Relaxed structures: P63/mmc Nb2AlC(10-10) on R-3m BaTiF6(11-20)

2 cells of Nb2AlC(10-10) on 3 of BaTiF6(11-20), with [1-210] along [1-102]; the film is strained by +3.5% and +2.4% in the plane and −1.6% along its normal. The learned potential PET-MAD placed the film on the substrate, for up to three pairs of terminations. DFT then relaxed up to 6 Å on each side of the interface, with the rest of the substrate held and the rest of the film rigid, and the same atoms of each slab alone.

The interface (20 Al, 15 Ba, 20 C, 90 F, 40 Nb and 15 Ti atoms), relaxed in r2SCAN+rVV10:
200
Lattice="-1.3435 6.2508 0 -14.6077 0 0 0 0 46.08" pbc="T T F"
F -13.999 2.34 7.129
F -9.13 2.34 7.129
F -4.261 2.34 7.129
F -11.694 3.907 7.121
F -6.825 3.907 7.121
F -1.955 3.907 7.121
F -11.979 1.442 8.327
F -7.11 1.442 8.327
F -2.24 1.442 8.327
Ti -12.842 3.125 8.315
Ti -7.973 3.125 8.315
Ti -3.104 3.125 8.315
F -13.709 4.808 8.333
F -8.839 4.808 8.333
F -3.97 4.808 8.333
Ba -14.606 0.001 8.531
Ba -9.736 0.001 8.531
Ba -4.867 0.001 8.531
F -13.991 2.492 9.696
F -9.122 2.492 9.696
F -4.253 2.492 9.696
F -11.689 3.761 9.69
F -6.819 3.761 9.69
F -1.95 3.761 9.69
F -10.978 0.617 10.834
F -6.109 0.617 10.834
F -1.24 0.617 10.834
F -14.714 5.633 10.836
F -9.845 5.633 10.836
F -4.976 5.633 10.836
Ti -12.173 0 12.124
Ti -7.304 0 12.124
Ti -2.435 0 12.124
F -12.919 1.719 12.124
F -8.049 1.719 12.124
F -3.18 1.719 12.124
Ba -10.41 3.125 12.124
Ba -5.541 3.125 12.124
Ba -0.672 3.125 12.124
F -12.771 4.532 12.124
F -7.902 4.532 12.124
F -3.033 4.532 12.124
F -10.967 0.618 13.418
F -6.098 0.618 13.418
F -1.228 0.618 13.418
F -14.723 5.633 13.418
F -9.854 5.633 13.418
F -4.984 5.633 13.418
F -14.051 2.507 14.503
F -9.182 2.507 14.503
F -4.313 2.507 14.503
F -11.639 3.744 14.503
F -6.769 3.744 14.503
F -1.9 3.744 14.503
Ba -9.738 0 15.797
Ba -4.869 0 15.797
Ba 0 0 15.797
F -12.099 1.406 15.797
F -7.23 1.406 15.797
F -2.361 1.406 15.797
Ti -12.845 3.125 15.797
Ti -7.976 3.125 15.797
Ti -3.106 3.125 15.797
F -13.59 4.844 15.797
F -8.721 4.844 15.797
F -3.852 4.844 15.797
F -14.051 2.507 17.09
F -9.182 2.507 17.09
F -4.313 2.507 17.09
F -11.639 3.744 17.09
F -6.769 3.744 17.09
F -1.9 3.744 17.09
F -10.967 0.618 18.176
F -6.098 0.618 18.176
F -1.228 0.618 18.176
F -14.723 5.633 18.176
F -9.854 5.633 18.176
F -4.984 5.633 18.176
Ti -2.446 0.015 19.448
Ti -13.515 6.247 19.442
Ti -8.633 6.229 19.448
F -12.972 1.69 19.502
F -8.07 1.683 19.536
F -3.216 1.724 19.484
Ba -15.274 3.117 19.487
Ba -10.414 3.126 19.488
Ba -5.54 3.122 19.501
F -7.866 4.52 19.474
F -12.715 4.554 19.496
F -3.009 4.561 19.53
F -1.228 0.711 20.73
F -9.845 5.53 20.734
F -6.125 0.601 20.805
F -11.013 0.708 20.779
F -14.669 5.529 20.78
F -4.945 5.637 20.81
F -4.329 2.436 22.006
F -9.147 2.64 21.958
F -1.938 3.599 21.958
F -6.76 3.811 21.983
F -13.921 2.386 22.136
F -11.773 3.86 22.137
Ba -9.639 0.116 22.901
Ba -1.438 6.115 22.895
Ba -6.208 6.243 23.103
F -2.336 1.309 23.341
F -7.179 1.469 23.335
Ti -3.134 3.032 23.318
Ti -7.937 3.204 23.306
F -3.891 4.768 23.353
F -8.738 4.927 23.354
Ti -12.842 3.115 23.486
F -11.808 1.567 23.616
F -13.877 4.663 23.639
F -14.343 1.849 24.511
F -9.259 2.421 24.538
F -1.8 3.812 24.541
F -11.329 4.369 24.522
F -4.234 2.368 24.626
F -6.816 3.864 24.601
Al -13.478 6.239 26.314
Nb -15.462 4.232 26.434
Nb -14.716 1.094 26.512
Nb -10.16 2.005 26.45
Nb -10.89 5.147 26.511
Al -12.813 3.13 26.68
C -8.577 0.747 27.106
C -1.766 2.342 27.108
C -9.236 3.9 27.109
C -2.428 5.495 27.103
Nb -2.516 0.541 28.059
Nb -7.812 2.575 28.054
Nb -3.191 3.667 28.054
Nb -8.483 5.702 28.062
Al -12.449 1.453 28.629
Al -13.159 4.791 28.641
Al -5.165 1.564 28.892
Nb -15.022 2.626 28.948
Nb -10.585 3.619 28.949
Al -5.837 4.678 28.892
Nb -9.856 0.511 29.006
Nb -15.753 5.731 29.002
C -1.38 0.788 29.829
C -8.944 2.351 29.833
C -2.057 3.893 29.831
C -9.619 5.454 29.832
Nb -7.402 1.044 30.718
Nb -2.916 2.072 30.711
Nb -8.084 4.17 30.713
Nb -3.599 5.199 30.716
Al -12.802 3.12 30.909
Al -12.132 0 30.96
Nb -14.728 1.062 31.582
Nb -10.205 2.056 31.586
Al -5.501 3.123 31.559
Nb -15.399 4.188 31.582
Nb -10.877 5.181 31.586
Al -6.173 6.248 31.559
C -8.649 0.778 32.456
C -1.682 2.34 32.454
C -9.321 3.903 32.456
C -2.354 5.465 32.454
Nb -2.567 0.492 33.328
Nb -7.76 2.624 33.325
Nb -3.239 3.617 33.328
Nb -8.431 5.749 33.325
Al -12.471 1.567 33.353
Al -13.142 4.692 33.353
Nb -9.875 0.515 34.211
Al -5.166 1.557 34.158
Nb -15.06 2.606 34.205
Nb -10.547 3.64 34.211
Al -5.837 4.682 34.158
Nb -15.732 5.731 34.205
C -1.326 0.776 35.063
C -9.005 2.344 35.064
C -1.998 3.901 35.063
C -9.676 5.47 35.064
Nb -7.412 1.058 35.927
Nb -2.918 2.058 35.928
Al -12.806 3.124 35.93
Nb -8.084 4.184 35.927
Nb -3.59 5.183 35.928
Al -13.478 6.249 35.93
Al -5.502 3.122 36.66
Al -6.174 6.247 36.66
Nb -14.807 1.018 36.839
Nb -10.125 2.103 36.846
Nb -15.479 4.143 36.839
Nb -10.797 5.228 36.846
C -8.733 0.771 37.826
C -1.59 2.35 37.82
C -9.405 3.897 37.826
C -2.261 5.476 37.82
Nb -2.583 0.495 38.355
Nb -7.744 2.623 38.366
Nb -3.255 3.621 38.355
Nb -8.416 5.749 38.366
Al -5.163 1.563 38.958
Al -5.835 4.689 38.958

The strained slab of P63/mmc Nb2AlC(10-10) alone (20 Al, 20 C and 40 Nb atoms), relaxed in r2SCAN+rVV10:
80
Lattice="-1.3435 6.2508 0 -14.6077 0 0 0 0 26.88" pbc="T T F"
Al -12.803 3.118 6.82
Al -13.475 6.243 6.82
Nb -14.658 1.067 7.541
Nb -10.276 2.043 7.542
Nb -15.33 4.192 7.541
Nb -10.948 5.169 7.542
C -8.591 0.776 8.067
C -1.735 2.333 8.066
C -9.263 3.902 8.067
C -2.407 5.458 8.066
Nb -2.499 0.531 9.017
Nb -7.827 2.578 9.019
Nb -3.171 3.656 9.017
Nb -8.499 5.704 9.019
Al -12.467 1.554 9.293
Al -13.139 4.68 9.293
Al -5.164 1.555 9.864
Al -5.835 4.68 9.864
Nb -9.872 0.498 9.989
Nb -15.062 2.611 9.989
Nb -10.544 3.623 9.989
Nb -15.734 5.736 9.989
C -1.393 0.767 10.816
C -8.935 2.341 10.818
C -2.065 3.893 10.816
C -9.606 5.467 10.818
Nb -7.403 1.043 11.695
Nb -2.924 2.066 11.694
Nb -8.075 4.168 11.695
Nb -3.596 5.191 11.694
Al -12.802 3.118 11.772
Al -13.474 6.243 11.772
Al -5.501 3.118 12.544
Al -6.173 6.244 12.544
Nb -14.727 1.058 12.567
Nb -10.205 2.051 12.571
Nb -15.399 4.183 12.567
Nb -10.876 5.177 12.571
C -8.649 0.773 13.44
C -1.682 2.336 13.439
C -9.32 3.899 13.44
C -2.354 5.461 13.439
Nb -2.567 0.487 14.313
Al -12.47 1.562 14.337
Nb -7.759 2.619 14.309
Nb -3.239 3.613 14.313
Al -13.142 4.688 14.337
Nb -8.431 5.745 14.309
Al -5.165 1.552 15.143
Al -5.837 4.678 15.143
Nb -9.875 0.51 15.196
Nb -15.06 2.601 15.19
Nb -10.546 3.636 15.196
Nb -15.731 5.727 15.19
C -1.326 0.772 16.048
C -9.004 2.34 16.049
C -1.998 3.897 16.048
C -9.676 5.465 16.049
Nb -7.412 1.054 16.912
Nb -2.917 2.053 16.913
Al -12.806 3.119 16.915
Nb -8.084 4.179 16.912
Nb -3.589 5.179 16.913
Al -13.477 6.245 16.915
Al -5.502 3.117 17.644
Al -6.174 6.243 17.644
Nb -14.807 1.013 17.824
Nb -10.125 2.098 17.831
Nb -15.479 4.139 17.824
Nb -10.796 5.223 17.831
C -8.733 0.767 18.81
C -1.589 2.346 18.805
C -9.404 3.892 18.81
C -2.261 5.471 18.805
Nb -2.583 0.491 19.34
Nb -3.255 3.616 19.34
Nb -7.744 2.619 19.35
Nb -8.416 5.744 19.35
Al -5.163 1.559 19.943
Al -5.835 4.684 19.943
